Relaxed crystal structures

As4Se3 (Pnma), relaxed in HSE06+D3:
{"group": "Pnma", "cell": {"a": 9.169, "b": 7.678, "c": 10.212}, "sites": [["As", "4c", 0.0302, 0.25, 0.0899], ["As", "4c", 0.1649, 0.25, 0.5692], ["As", "8d", 0.1441, 0.5891, 0.7721], ["Se", "4c", 0.4185, 0.25, 0.6173], ["Se", "8d", 0.1659, 0.0162, 0.4163]]}

CsLi2BS3 (Pnma), relaxed in HSE06+D3:
{"group": "Pnma", "cell": {"a": 9.739, "b": 7.795, "c": 7.962}, "sites": [["Cs", "4c", 0.0015, 0.25, 0.058], ["Li", "8d", 0.1319, 0.0398, 0.5346], ["B", "4c", 0.3312, 0.25, 0.846], ["S", "4c", 0.4589, 0.25, 0.0152], ["S", "8d", 0.2305, 0.5446, 0.2735]]}

Li3BS3 (Pnma), relaxed in HSE06+D3:
{"group": "Pnma", "cell": {"a": 7.874, "b": 9.837, "c": 6.01}, "sites": [["Li", "4c", 0.0068, 0.25, 0.0525], ["Li", "8d", 0.177, 0.5076, 0.5913], ["B", "4c", 0.3867, 0.25, 0.881], ["S", "4c", 0.2981, 0.25, 0.161], ["S", "8d", 0.0692, 0.5913, 0.2371]]}

Li3BS3 (Pnma), relaxed in r2SCAN:
{"group": "Pnma", "cell": {"a": 8.118, "b": 10.097, "c": 6.164}, "sites": [["Li", "4c", 0.0045, 0.25, 0.0479], ["Li", "8d", 0.17, 0.5095, 0.6039], ["B", "4c", 0.3809, 0.25, 0.8823], ["S", "4c", 0.2976, 0.25, 0.1584], ["S", "8d", 0.078, 0.5938, 0.2416]]}

Cs2SnTe4 (Pnma), relaxed in HSE06+D3:
{"group": "Pnma", "cell": {"a": 12.276, "b": 11.655, "c": 7.624}, "sites": [["Cs", "8d", 0.1412, 0.0577, 0.1015], ["Sn", "4c", 0.439, 0.25, 0.9975], ["Te", "4c", 0.2739, 0.25, 0.7553], ["Te", "4c", 0.3755, 0.25, 0.3395], ["Te", "8d", 0.0764, 0.0677, 0.5906]]}

Cs2GeTe4 (Pnma), relaxed in HSE06+D3:
{"group": "Pnma", "cell": {"a": 12.227, "b": 11.342, "c": 7.499}, "sites": [["Cs", "8d", 0.1429, 0.0594, 0.0953], ["Ge", "4c", 0.4402, 0.25, 0.991], ["Te", "4c", 0.2883, 0.25, 0.7529], ["Te", "4c", 0.3801, 0.25, 0.3177], ["Te", "8d", 0.073, 0.0746, 0.5872]]}

Cu3SbSe3 (Pnma), relaxed in HSE06+D3:
{"group": "Pnma", "cell": {"a": 7.897, "b": 10.473, "c": 6.632}, "sites": [["Cu", "4c", 0.1881, 0.25, 0.0711], ["Cu", "8d", 0.0928, 0.0444, 0.2559], ["Sb", "4c", 0.251, 0.25, 0.6138], ["Se", "4c", -0.0004, 0.25, 0.3698], ["Se", "8d", 0.1588, 0.0633, 0.8499]]}

As4S3 (Pnma), relaxed in HSE06+D3:
{"group": "Pnma", "cell": {"a": 8.864, "b": 7.678, "c": 10.002}, "sites": [["As", "4c", 0.0302, 0.25, 0.0769], ["As", "4c", 0.1597, 0.25, 0.5619], ["As", "8d", 0.1447, 0.5887, 0.7764], ["S", "4c", 0.4055, 0.25, 0.6146], ["S", "8d", 0.1662, 0.0311, 0.414]]}
